Relaxed structures from a DFT study of C substituting for Si at the coincidence interface of tetragonal WSi2(110) with Si-terminated 3C-SiC(111)

They can include metastable forms and reference structures, such as a clean host or a free molecule. Learned potentials proposed many of the starting structures, and made any amorphous part.

A periodic cell (CSi53W27), relaxed in r2SCAN:
81
Lattice="9.6348 0 0 0 9.6348 0 4.8174 4.8174 11.7056" pbc="T T T"
Si 1.669 1.213 0.348
Si 8.176 1.213 0.348
Si 4.923 1.25 0.344
Si 1.706 4.467 0.344
Si 4.923 4.467 0.348
Si 8.14 4.467 0.344
Si 1.669 7.721 0.348
Si 4.923 7.683 0.344
Si 8.177 7.72 0.348
Si 3.307 2.849 1.666
Si 6.541 2.849 1.666
Si 9.741 2.853 1.658
Si 3.307 6.083 1.666
Si 6.54 6.083 1.666
Si 9.741 6.079 1.658
Si 3.311 9.283 1.658
Si 6.537 9.283 1.658
C 9.742 9.283 2.228
W 1.672 1.215 2.944
W 8.174 1.216 2.945
W 1.673 7.717 2.945
W 8.175 7.718 2.944
W 4.923 1.254 2.957
W 1.711 4.466 2.957
W 4.923 4.466 2.951
W 8.136 4.467 2.957
W 4.924 7.679 2.957
Si 3.313 2.857 4.244
Si 6.533 2.857 4.244
Si 9.74 2.862 4.243
Si 3.313 6.077 4.244
Si 6.533 6.077 4.244
Si 9.74 6.071 4.243
Si 3.318 9.284 4.244
Si 6.528 9.284 4.243
Si 9.74 9.284 4.315
Si 4.924 4.466 5.564
Si 8.134 4.466 5.567
Si 11.348 4.466 5.567
Si 4.924 7.677 5.567
Si 8.133 7.675 5.568
Si 11.349 7.675 5.568
Si 4.924 10.89 5.567
Si 8.133 10.892 5.568
Si 11.349 10.892 5.568
W 3.316 2.859 6.851
W 6.531 2.859 6.851
W 9.741 2.857 6.854
W 3.316 6.074 6.851
W 6.531 6.074 6.851
W 9.741 6.076 6.854
W 3.314 9.284 6.854
W 6.532 9.284 6.854
W 9.741 9.284 6.879
Si 8.133 4.467 8.145
Si 11.348 4.467 8.145
Si 4.923 7.677 8.145
Si 4.923 10.892 8.145
Si 4.923 4.467 8.151
Si 8.134 7.678 8.152
Si 11.346 7.678 8.152
Si 8.134 10.89 8.152
Si 11.346 10.89 8.152
Si 6.529 6.071 9.467
Si 9.741 6.072 9.471
Si 12.953 6.071 9.467
Si 6.53 9.283 9.472
Si 9.741 9.283 9.488
Si 12.952 9.283 9.471
Si 6.529 12.496 9.467
Si 9.741 12.495 9.472
Si 12.953 12.496 9.467
W 4.923 4.466 10.696
W 8.136 4.466 10.755
W 11.346 4.466 10.755
W 4.923 7.678 10.755
W 8.128 7.671 10.768
W 11.353 7.671 10.767
W 4.923 10.889 10.755
W 8.128 10.896 10.768
W 11.353 10.896 10.768

A periodic cell (CSi53W27), relaxed in r2SCAN:
81
Lattice="9.6348 0 0 0 9.6348 0 4.8174 4.8174 11.7056" pbc="T T T"
C 0.288 1.575 0.681
Si 3.507 3.267 1.282
Si 6.703 3.268 1.282
Si 9.922 3.456 1.303
Si 3.506 6.477 1.27
Si 6.704 6.477 1.27
Si 9.923 6.542 1.281
Si 3.464 9.645 1.296
Si 6.745 9.645 1.296
W 1.88 1.656 2.54
W 8.331 1.654 2.54
W 5.106 1.647 2.565
W 1.894 4.866 2.559
W 5.104 4.867 2.566
W 8.315 4.865 2.559
W 1.932 8.032 2.591
W 8.277 8.03 2.591
W 5.104 8.085 2.562
Si 9.922 9.63 3.725
Si 3.48 3.246 3.843
Si 6.73 3.245 3.843
Si 9.922 3.27 3.862
Si 3.495 6.494 3.855
Si 6.713 6.494 3.855
Si 9.922 6.483 3.857
Si 3.483 9.683 3.854
Si 6.726 9.683 3.854
Si 5.105 4.859 5.173
Si 8.308 4.868 5.176
Si 11.537 4.868 5.176
Si 5.105 8.077 5.176
Si 8.322 8.079 5.168
Si 11.522 8.079 5.168
Si 5.105 11.284 5.173
Si 8.321 11.269 5.16
Si 11.524 11.27 5.16
W 9.922 9.678 6.446
W 3.498 3.256 6.462
W 6.712 3.257 6.461
W 9.922 3.251 6.453
W 3.504 6.468 6.476
W 6.705 6.468 6.476
W 9.922 6.463 6.476
W 3.5 9.68 6.471
W 6.71 9.68 6.471
Si 8.316 4.857 7.749
Si 11.528 4.857 7.749
Si 8.32 8.079 7.748
Si 11.524 8.079 7.748
Si 8.31 11.285 7.747
Si 11.534 11.286 7.747
Si 5.104 4.86 7.764
Si 5.105 8.081 7.757
Si 5.104 11.289 7.755
Si 6.724 6.471 9.069
Si 9.922 6.463 9.075
Si 13.121 6.471 9.07
Si 6.707 9.672 9.081
Si 9.923 9.697 9.068
Si 13.138 9.672 9.081
Si 6.699 12.894 9.086
Si 9.922 12.871 9.066
Si 13.146 12.894 9.086
W 5.104 4.902 10.359
W 8.325 4.858 10.36
W 11.52 4.858 10.361
W 5.105 8.05 10.405
W 8.319 8.076 10.371
W 11.525 8.076 10.372
W 5.105 11.27 10.361
W 8.315 11.291 10.364
W 11.529 11.291 10.364
Si 6.883 6.41 11.648
Si 12.962 6.41 11.648
Si 9.922 6.453 11.666
Si 6.725 9.704 11.652
Si 9.922 9.69 11.658
Si 13.119 9.704 11.652
Si 6.646 12.929 11.691
Si 9.922 12.893 11.66
Si 13.198 12.929 11.691

A periodic cell (C37Si83W24), relaxed in r2SCAN with the first 30 atoms held:
144
Lattice="9.0288 0 0 4.4595 7.8506 0 -0.4558 -0.2653 24.1476" pbc="T T T"
Si -0.055 -0.036 20.827
Si 7.448 2.585 20.827
Si 1.467 2.605 20.884
Si 4.468 2.589 20.877
Si 2.936 5.221 20.877
Si 5.922 5.197 20.877
Si 2.953 -0.04 21.004
Si 5.972 -0.029 20.993
Si 8.93 5.203 21.004
C 8.975 1.719 21.373
C 4.418 4.322 21.438
C 2.96 1.753 21.627
C 5.986 1.76 21.574
C 7.391 4.273 21.568
C 10.493 4.323 21.627
C 5.844 6.931 21.568
C 8.92 6.942 21.581
C 11.993 6.951 21.574
Si 8.912 1.683 23.246
Si 4.374 4.296 23.319
Si 4.36 1.635 23.593
W 6.633 2.965 23.634
Si 11.082 5.598 23.593
W 4.332 6.918 23.634
Si 2.108 0.339 23.692
Si 6.671 0.378 23.738
W 2.113 2.98 23.669
Si 8.842 4.28 23.692
Si 6.616 5.601 23.697
W 8.863 6.909 23.809
Si 1.469 2.588 1.699
Si 5.974 2.6 1.729
Si 3.694 3.882 1.69
Si 8.213 3.862 1.747
Si 3.705 6.498 1.729
Si 5.908 7.821 1.749
W 3.726 1.271 1.805
W 8.242 1.274 1.812
W 5.952 5.196 1.79
W 10.468 5.202 1.804
Si 8.2 6.504 1.815
Si 10.456 7.818 1.811
Si 2.621 0.615 4.033
Si 7.146 0.619 4.034
Si 4.856 1.915 4.034
Si 9.374 1.916 4.038
W 2.597 3.228 4.036
W 7.109 3.227 4.045
Si 4.847 4.538 4.022
Si 9.368 4.538 4.03
Si 7.08 5.837 4.03
Si 11.603 5.84 4.034
W 4.825 7.152 4.047
W 9.344 7.153 4.068
Si 1.502 -0.052 6.317
Si 6.02 -0.054 6.338
W 3.759 1.248 6.305
W 8.273 1.259 6.309
Si 1.496 2.564 6.294
Si 6.006 2.565 6.301
Si 3.723 3.866 6.305
Si 8.248 3.871 6.307
W 5.988 5.184 6.291
W 10.497 5.188 6.305
Si 3.722 6.498 6.315
Si 8.247 6.501 6.322
W 2.645 3.215 8.496
W 7.144 3.199 8.539
Si 4.854 4.509 8.534
Si 2.635 0.635 8.645
Si 4.886 1.897 8.603
Si 9.427 1.907 8.604
Si 9.418 4.5 8.592
Si 7.132 5.845 8.552
Si 11.624 5.816 8.624
W 4.842 7.149 8.553
W 9.389 7.137 8.606
Si 7.183 0.611 8.668
Si 8.212 3.933 10.716
W 5.981 5.164 10.652
Si 1.559 -0.112 10.813
Si 3.712 3.799 10.772
W 3.788 1.224 10.854
W 8.38 1.302 10.863
Si 6.034 2.596 10.873
W 10.484 5.058 10.87
Si 8.226 6.447 10.861
Si 3.757 6.456 10.852
Si 6.032 -0.041 11.007
C 9.673 3.012 11.524
Si 4.358 2.536 13.232
Si 5.905 5.218 13.175
Si -0.102 0.026 13.282
Si 2.979 0.053 13.265
Si 7.419 2.549 13.331
Si 10.302 2.671 13.331
Si 2.813 5.196 13.269
Si 8.983 5.26 13.345
Si 5.949 -0.023 13.368
C 4.386 4.324 13.84
C 2.821 1.778 13.939
C 7.437 4.343 13.875
C 5.907 6.98 13.867
C 5.89 1.726 13.961
C 11.917 6.944 13.958
C 8.897 6.989 13.997
C 8.907 1.722 14.059
C 10.408 4.351 14.082
Si 2.892 1.744 15.848
Si 5.918 1.725 15.848
Si 4.405 4.335 15.762
Si 7.435 4.343 15.812
Si 5.907 6.966 15.794
Si 11.914 6.95 15.845
Si 8.931 1.719 15.909
Si 10.429 4.351 15.918
Si 8.904 6.966 15.872
C 5.915 3.478 16.435
C 4.407 6.072 16.43
C 1.423 0.841 16.497
C 7.417 0.839 16.493
C 4.411 0.859 16.493
C 2.927 3.479 16.489
C 8.923 3.472 16.518
C 7.406 6.084 16.48
C 10.409 6.1 16.53
Si 5.928 3.469 18.332
Si 4.411 6.076 18.328
Si 1.44 0.844 18.378
Si 4.434 0.838 18.401
Si 7.435 0.838 18.367
Si 2.935 3.47 18.363
Si 8.939 3.47 18.389
Si 7.42 6.083 18.393
Si 10.412 6.093 18.416
C -0.072 -0.037 18.957
C 1.441 2.6 18.999
C 4.436 2.583 18.998
C 7.427 2.589 18.962
C 2.903 5.216 18.998
C 5.916 5.206 18.99
C 2.928 -0.025 19.07
C 5.952 -0.019 19.072
C 8.921 5.194 19.075

A periodic cell (C37Si83W24), relaxed in r2SCAN with the first 30 atoms held:
144
Lattice="9.0288 0 0 4.4595 7.8506 0 -0.4558 -0.2653 24.1476" pbc="T T T"
Si -0.055 -0.036 20.827
Si 7.448 2.585 20.827
Si 1.467 2.605 20.884
Si 4.468 2.589 20.877
Si 2.936 5.221 20.877
Si 5.922 5.197 20.877
Si 2.953 -0.04 21.004
Si 5.972 -0.029 20.993
Si 8.93 5.203 21.004
C 8.975 1.719 21.373
C 4.418 4.322 21.438
C 2.96 1.753 21.627
C 5.986 1.76 21.574
C 7.391 4.273 21.568
C 10.493 4.323 21.627
C 5.844 6.931 21.568
C 8.92 6.942 21.581
C 11.993 6.951 21.574
Si 8.912 1.683 23.246
Si 4.374 4.296 23.319
Si 4.36 1.635 23.593
W 6.633 2.965 23.634
Si 11.082 5.598 23.593
W 4.332 6.918 23.634
Si 2.108 0.339 23.692
Si 6.671 0.378 23.738
W 2.113 2.98 23.669
Si 8.842 4.28 23.692
Si 6.616 5.601 23.697
W 8.863 6.909 23.809
Si 1.483 2.589 1.699
Si 5.987 2.599 1.73
Si 3.706 3.882 1.689
Si 8.226 3.862 1.747
Si 3.718 6.498 1.728
Si 5.921 7.82 1.748
W 3.739 1.273 1.804
W 8.257 1.274 1.809
W 5.964 5.196 1.791
W 10.481 5.201 1.802
Si 8.212 6.504 1.815
Si 10.469 7.817 1.809
Si 2.646 0.614 4.032
Si 7.171 0.618 4.033
Si 4.881 1.915 4.032
Si 9.403 1.917 4.035
W 2.623 3.228 4.04
W 7.135 3.228 4.041
Si 4.873 4.537 4.029
Si 9.393 4.538 4.031
Si 7.104 5.835 4.03
Si 11.628 5.84 4.027
W 4.851 7.151 4.045
W 9.368 7.152 4.064
Si 1.543 -0.057 6.314
Si 6.054 -0.054 6.334
W 3.788 1.258 6.301
W 8.308 1.262 6.293
Si 1.534 2.564 6.309
Si 6.043 2.563 6.295
Si 3.76 3.867 6.313
Si 8.284 3.872 6.305
W 6.028 5.175 6.301
W 10.538 5.178 6.299
Si 3.762 6.495 6.311
Si 8.273 6.494 6.317
W 7.199 3.196 8.546
W 4.9 7.127 8.53
W 9.451 7.155 8.531
Si 2.721 0.569 8.643
Si 7.212 0.581 8.611
Si 4.936 1.909 8.584
Si 9.468 1.867 8.607
W 2.666 3.206 8.565
Si 4.927 4.524 8.568
Si 9.449 4.537 8.565
Si 11.679 5.819 8.614
Si 7.209 5.865 8.607
Si 8.331 3.629 10.723
W 6.125 5.149 10.716
Si 1.682 -0.11 10.834
W 8.341 1.142 10.788
W 3.828 1.345 10.825
Si 3.814 3.84 10.812
W 10.481 5.179 10.847
Si 3.849 6.443 10.813
Si 6.009 -0.067 10.914
Si 6.081 2.546 10.862
Si 1.563 2.48 11.035
C 8.471 5.281 11.466
Si 5.853 5.205 13.225
Si 5.892 -0.062 13.316
Si -0.137 0.031 13.25
Si 2.927 0.07 13.267
Si 4.332 2.494 13.25
Si 7.406 2.542 13.312
Si 2.793 5.212 13.268
Si 8.787 5.234 13.335
Si 1.381 2.616 13.42
C 4.328 4.306 13.843
C 5.883 1.692 13.941
C 11.884 6.949 13.942
C 5.858 6.982 13.878
C 8.911 1.732 14.025
C 7.338 4.3 13.966
C 10.331 4.374 13.983
C 8.838 6.965 13.963
C 2.858 1.74 14.071
Si 5.9 1.709 15.84
Si 4.367 4.326 15.772
Si 7.381 4.326 15.847
Si 5.876 6.968 15.8
Si 11.892 6.95 15.832
Si 2.892 1.727 15.909
Si 8.92 1.723 15.895
Si 10.388 4.359 15.876
Si 8.868 6.961 15.854
C 4.378 6.067 16.43
C 1.399 0.838 16.514
C 4.408 0.839 16.519
C 7.408 0.837 16.482
C 2.882 3.485 16.487
C 5.869 3.458 16.452
C 8.898 3.473 16.509
C 7.375 6.08 16.485
C 10.382 6.099 16.507
Si 5.904 3.459 18.34
Si 4.394 6.073 18.329
Si 1.422 0.841 18.386
Si 4.428 0.829 18.411
Si 7.427 0.836 18.362
Si 2.911 3.475 18.363
Si 8.927 3.469 18.385
Si 7.403 6.082 18.394
Si 10.396 6.09 18.406
C -0.086 -0.041 18.961
C 1.425 2.599 19.002
C 4.414 2.578 19.001
C 7.415 2.586 18.959
C 2.887 5.217 18.998
C 5.901 5.201 18.989
C 2.916 -0.028 19.075
C 5.947 -0.023 19.073
C 8.908 5.194 19.071

A periodic cell (C37Si83W24), relaxed in r2SCAN with the first 30 atoms held:
144
Lattice="9.0288 0 0 4.4595 7.8506 0 -0.4558 -0.2653 24.1476" pbc="T T T"
Si -0.055 -0.036 20.827
Si 7.448 2.585 20.827
Si 1.467 2.605 20.884
Si 4.468 2.589 20.877
Si 2.936 5.221 20.877
Si 5.922 5.197 20.877
Si 2.953 -0.04 21.004
Si 5.972 -0.029 20.993
Si 8.93 5.203 21.004
C 8.975 1.719 21.373
C 4.418 4.322 21.438
C 2.96 1.753 21.627
C 5.986 1.76 21.574
C 7.391 4.273 21.568
C 10.493 4.323 21.627
C 5.844 6.931 21.568
C 8.92 6.942 21.581
C 11.993 6.951 21.574
Si 8.912 1.683 23.246
Si 4.374 4.296 23.319
Si 4.36 1.635 23.593
W 6.633 2.965 23.634
Si 11.082 5.598 23.593
W 4.332 6.918 23.634
Si 2.108 0.339 23.692
Si 6.671 0.378 23.738
W 2.113 2.98 23.669
Si 8.842 4.28 23.692
Si 6.616 5.601 23.697
W 8.863 6.909 23.809
Si 1.437 -0.018 1.74
Si 1.458 2.599 1.69
Si 5.962 2.611 1.719
Si 3.683 3.894 1.684
Si 8.201 3.873 1.74
Si 3.693 6.51 1.719
W 3.715 1.282 1.796
W 8.23 1.286 1.803
W 5.939 5.207 1.78
W 10.456 5.212 1.796
Si 8.187 6.516 1.805
Si 10.445 7.83 1.805
Si 2.598 0.639 4.017
Si 7.121 0.641 4.02
Si 4.834 1.94 4.018
Si 9.351 1.938 4.023
W 2.574 3.249 4.024
W 7.087 3.249 4.029
Si 4.826 4.56 4.008
Si 9.345 4.559 4.017
Si 7.057 5.858 4.012
Si 11.581 5.86 4.017
W 4.804 7.173 4.029
W 9.32 7.175 4.051
Si 1.469 -0.022 6.284
Si 5.984 -0.022 6.312
W 3.727 1.282 6.282
W 8.234 1.288 6.28
Si 1.45 2.595 6.287
Si 5.971 2.6 6.287
Si 3.698 3.903 6.285
Si 8.213 3.904 6.285
W 5.95 5.214 6.27
W 10.462 5.223 6.282
Si 3.688 6.524 6.286
Si 8.21 6.53 6.3
W 7.103 3.243 8.504
W 2.589 3.258 8.475
Si 4.821 4.557 8.537
Si 7.096 5.881 8.526
W 4.806 7.191 8.504
Si 7.115 0.637 8.608
Si 2.597 0.657 8.558
Si 9.363 1.946 8.612
Si 4.849 1.953 8.595
Si 9.36 4.55 8.558
Si 11.6 5.867 8.595
W 9.332 7.182 8.591
W 6.02 5.256 10.642
Si 1.465 -0.014 10.736
C 2.788 3.374 10.706
Si 8.218 3.897 10.737
W 8.195 1.266 10.785
W 3.646 1.473 10.79
Si 5.973 2.681 10.847
W 10.589 5.058 10.79
Si 3.759 6.485 10.847
Si 8.159 6.502 10.844
Si 5.96 -0.035 10.989
Si 10.282 2.48 11.353
Si 4.389 2.51 13.246
Si 2.828 5.192 13.246
Si 5.938 5.207 13.156
Si -0.105 0.031 13.288
Si 3.008 0.047 13.317
Si 7.481 2.508 13.287
Si 9.034 5.207 13.316
Si 5.961 -0.035 13.354
Si 1.42 2.577 13.585
C 4.4 4.311 13.801
C 7.469 4.314 13.85
C 5.919 6.979 13.85
C 5.936 1.71 13.951
C 8.926 6.946 13.979
C 11.926 6.932 13.951
C 2.951 1.715 14.112
C 8.936 1.697 14.112
C 10.455 4.334 14.112
Si 4.418 4.322 15.746
Si 5.944 1.709 15.842
Si 7.458 4.326 15.794
Si 11.928 6.94 15.842
Si 5.923 6.963 15.795
Si 2.956 1.71 15.945
Si 8.947 1.703 15.945
Si 10.453 4.341 15.946
Si 8.928 6.947 15.871
C 5.932 3.467 16.421
C 4.423 6.061 16.421
C 1.446 0.826 16.53
C 4.464 0.825 16.541
C 7.434 0.822 16.509
C 2.953 3.47 16.515
C 8.939 3.464 16.53
C 7.421 6.07 16.469
C 10.429 6.089 16.541
Si 5.938 3.462 18.324
Si 4.421 6.069 18.324
Si 1.45 0.833 18.395
Si 4.46 0.821 18.424
Si 7.445 0.829 18.376
Si 2.95 3.467 18.378
Si 8.947 3.465 18.395
Si 7.43 6.075 18.389
Si 10.424 6.087 18.424
C -0.064 -0.046 18.964
C 1.451 2.595 19.006
C 4.449 2.574 19.003
C 7.435 2.583 18.964
C 2.914 5.213 19.003
C 5.925 5.199 18.986
C 2.941 -0.035 19.077
C 5.97 -0.03 19.091
C 8.929 5.19 19.077

A periodic cell (C37Si83W24), relaxed in r2SCAN with the first 30 atoms held:
144
Lattice="9.0288 0 0 4.4595 7.8506 0 -0.4558 -0.2653 24.1476" pbc="T T T"
Si -0.055 -0.036 20.827
Si 7.448 2.585 20.827
Si 1.467 2.605 20.884
Si 4.468 2.589 20.877
Si 2.936 5.221 20.877
Si 5.922 5.197 20.877
Si 2.953 -0.04 21.004
Si 5.972 -0.029 20.993
Si 8.93 5.203 21.004
C 8.975 1.719 21.373
C 4.418 4.322 21.438
C 2.96 1.753 21.627
C 5.986 1.76 21.574
C 7.391 4.273 21.568
C 10.493 4.323 21.627
C 5.844 6.931 21.568
C 8.92 6.942 21.581
C 11.993 6.951 21.574
Si 8.912 1.683 23.246
Si 4.374 4.296 23.319
Si 4.36 1.635 23.593
W 6.633 2.965 23.634
Si 11.082 5.598 23.593
W 4.332 6.918 23.634
Si 2.108 0.339 23.692
Si 6.671 0.378 23.738
W 2.113 2.98 23.669
Si 8.842 4.28 23.692
Si 6.616 5.601 23.697
W 8.863 6.909 23.809
Si 1.429 0.004 1.743
Si 5.953 2.632 1.723
Si 10.478 2.619 1.693
Si 3.674 3.914 1.689
Si 8.192 3.895 1.745
Si 12.713 6.531 1.724
Si 5.977 0 1.808
W 3.708 1.302 1.8
W 8.222 1.308 1.807
W 5.931 5.227 1.784
W 10.448 5.232 1.801
Si 8.179 6.537 1.81
Si 2.583 0.679 4.024
Si 7.106 0.681 4.027
Si 4.819 1.978 4.027
Si 9.337 1.978 4.033
W 2.559 3.289 4.031
W 7.071 3.288 4.038
Si 4.811 4.6 4.013
Si 9.328 4.6 4.024
Si 7.041 5.899 4.022
Si 11.564 5.904 4.027
W 4.788 7.212 4.035
W 9.304 7.216 4.061
Si 1.449 0.039 6.291
Si 5.961 0.043 6.321
W 3.695 1.348 6.299
W 8.211 1.348 6.288
Si 1.433 2.655 6.304
Si 5.95 2.658 6.309
Si 3.672 3.961 6.272
Si 8.185 3.96 6.296
W 5.929 5.271 6.274
W 10.437 5.277 6.293
Si 3.667 6.586 6.309
Si 8.181 6.59 6.313
W 2.544 3.338 8.52
W 7.065 3.322 8.525
Si 4.788 4.627 8.53
W 4.777 7.237 8.493
Si 2.552 0.703 8.609
Si 4.801 2.011 8.612
Si 9.33 1.978 8.596
Si 9.305 4.656 8.582
Si 7.045 5.983 8.564
Si 11.569 5.964 8.594
W 9.311 7.271 8.584
Si 7.113 0.717 8.652
Si 10.372 2.891 10.672
W 5.935 5.259 10.655
W 3.628 1.394 10.845
W 8.247 1.439 10.839
Si 5.939 2.699 10.829
Si 3.675 4.013 10.821
Si 8.148 4.029 10.831
W 10.456 5.334 10.815
Si 3.777 6.649 10.819
Si 8.164 6.58 10.809
Si 5.967 0.112 10.997
C 1.5 1.535 11.811
Si -0.072 0.001 13.246
Si 5.942 5.154 13.182
Si 3.001 0.02 13.259
Si 4.393 2.473 13.309
Si 7.514 2.488 13.303
Si 2.828 5.15 13.256
Si 9.048 5.171 13.294
Si 5.973 -0.063 13.366
Si 1.447 2.394 13.478
C 4.407 4.281 13.839
C 5.932 6.94 13.828
C 7.479 4.289 13.867
C 11.942 6.897 13.938
C 5.958 1.686 13.961
C 10.459 4.203 14.012
C 8.931 6.911 13.964
C 8.943 1.648 14.12
C 2.979 1.654 14.143
Si 4.425 4.297 15.769
Si 7.465 4.302 15.798
Si 5.932 6.932 15.783
Si 11.938 6.91 15.83
Si 5.955 1.682 15.852
Si 8.956 1.671 15.942
Si 10.46 4.276 15.884
Si 8.932 6.918 15.852
Si 2.971 1.673 15.957
C 5.941 3.443 16.432
C 4.431 6.039 16.425
C 1.454 0.794 16.531
C 4.48 0.791 16.549
C 7.442 0.791 16.511
C 2.957 3.438 16.513
C 8.947 3.433 16.52
C 7.429 6.046 16.469
C 10.436 6.037 16.498
Si 5.943 3.446 18.329
Si 4.426 6.055 18.325
Si 1.456 0.814 18.395
Si 4.468 0.801 18.425
Si 7.45 0.81 18.375
Si 8.955 3.448 18.387
Si 2.951 3.451 18.375
Si 7.435 6.061 18.386
Si 10.428 6.061 18.4
C -0.059 -0.06 18.968
C 1.454 2.579 19.006
C 4.452 2.559 19.004
C 7.441 2.567 18.963
C 2.918 5.198 19
C 5.929 5.186 18.988
C 5.976 -0.054 19.086
C 2.946 -0.049 19.081
C 8.934 5.174 19.073

A periodic cell (C37Si83W24), relaxed in r2SCAN with the first 30 atoms held:
144
Lattice="9.0288 0 0 4.4595 7.8506 0 -0.4558 -0.2653 24.1476" pbc="T T T"
Si -0.055 -0.036 20.827
Si 7.448 2.585 20.827
Si 1.467 2.605 20.884
Si 4.468 2.589 20.877
Si 2.936 5.221 20.877
Si 5.922 5.197 20.877
Si 2.953 -0.04 21.004
Si 5.972 -0.029 20.993
Si 8.93 5.203 21.004
C 8.975 1.719 21.373
C 4.418 4.322 21.438
C 2.96 1.753 21.627
C 5.986 1.76 21.574
C 7.391 4.273 21.568
C 10.493 4.323 21.627
C 5.844 6.931 21.568
C 8.92 6.942 21.581
C 11.993 6.951 21.574
Si 8.912 1.683 23.246
Si 4.374 4.296 23.319
Si 4.36 1.635 23.593
W 6.633 2.965 23.634
Si 11.082 5.598 23.593
W 4.332 6.918 23.634
Si 2.108 0.339 23.692
Si 6.671 0.378 23.738
W 2.113 2.98 23.669
Si 8.842 4.28 23.692
Si 6.616 5.601 23.697
W 8.863 6.909 23.809
Si 1.409 -0.019 1.744
Si 5.933 2.609 1.724
Si 10.458 2.597 1.692
Si 3.653 3.891 1.694
Si 8.173 3.872 1.746
Si 12.693 6.508 1.724
W 3.685 1.279 1.803
W 8.199 1.283 1.813
W 5.908 5.204 1.784
W 10.426 5.209 1.802
Si 8.159 6.515 1.809
Si 10.416 7.829 1.812
Si 2.542 0.634 4.025
Si 7.066 0.638 4.03
Si 4.777 1.935 4.031
Si 9.295 1.935 4.039
W 2.515 3.246 4.036
W 7.03 3.247 4.039
Si 4.766 4.555 4.015
Si 9.288 4.558 4.024
Si 6.999 5.855 4.025
Si 11.523 5.859 4.029
W 4.748 7.168 4.037
W 9.263 7.17 4.064
Si 1.384 -0.024 6.316
Si 5.905 -0.02 6.327
W 3.637 1.289 6.299
W 8.151 1.291 6.291
Si 5.894 2.595 6.298
Si 10.404 2.595 6.295
Si 3.607 3.897 6.306
Si 8.129 3.897 6.302
W 5.867 5.206 6.281
W 10.386 5.21 6.306
Si 8.124 6.524 6.307
Si 12.632 6.526 6.29
W 6.984 3.261 8.519
Si 4.687 4.587 8.539
W 4.724 7.195 8.482
Si 2.485 0.627 8.597
Si 4.744 1.927 8.583
Si 9.25 1.937 8.608
W 2.454 3.241 8.566
Si 9.241 4.571 8.593
Si 6.96 5.873 8.565
Si 11.489 5.895 8.597
W 9.227 7.181 8.577
Si 7.048 0.607 8.668
Si 3.686 3.695 10.7
W 5.782 5.193 10.688
Si 1.183 -0.071 10.839
W 3.615 1.213 10.83
W 8.098 1.408 10.812
Si 5.876 2.616 10.83
Si 8.084 3.915 10.784
W 10.405 5.224 10.827
Si 8.024 6.519 10.807
Si 5.886 0.03 10.934
Si 1.347 2.553 11.03
C 3.326 5.303 11.473
Si 7.569 2.525 13.246
Si 6.03 5.215 13.209
Si 6.053 -0.04 13.344
Si 0.026 0.062 13.264
Si 3.079 0.07 13.281
Si 4.47 2.535 13.304
Si 3.084 5.247 13.33
Si 9.091 5.254 13.283
Si 1.521 2.636 13.417
C 6.028 1.717 13.936
C 4.546 4.309 13.937
C 7.566 4.329 13.851
C 6.016 6.989 13.885
C 12.043 6.983 13.947
C 9.064 1.749 14.042
C 10.584 4.393 13.99
C 8.998 6.975 13.979
C 2.998 1.749 14.075
Si 6.012 1.723 15.84
Si 4.509 4.331 15.815
Si 7.527 4.344 15.793
Si 5.992 6.976 15.805
Si 12.008 6.971 15.843
Si 3.005 1.734 15.92
Si 9.037 1.736 15.897
Si 10.532 4.369 15.88
Si 8.987 6.966 15.86
C 6.016 3.472 16.448
C 4.488 6.081 16.443
C 1.507 0.845 16.521
C 4.518 0.848 16.522
C 7.516 0.854 16.485
C 3.007 3.488 16.508
C 9.022 3.49 16.494
C 7.486 6.083 16.475
C 10.496 6.11 16.512
Si 5.985 3.467 18.337
Si 4.458 6.082 18.335
Si 1.486 0.846 18.39
Si 4.493 0.834 18.413
Si 7.491 0.845 18.364
Si 2.979 3.478 18.374
Si 8.994 3.478 18.377
Si 7.468 6.084 18.391
Si 10.463 6.096 18.408
C -0.029 -0.034 18.963
C 1.483 2.604 19.004
C 4.481 2.584 18.999
C 7.481 2.594 18.96
C 2.945 5.222 19.001
C 5.96 5.207 18.99
C 2.974 -0.025 19.073
C 6.005 -0.018 19.074
C 8.966 5.199 19.069
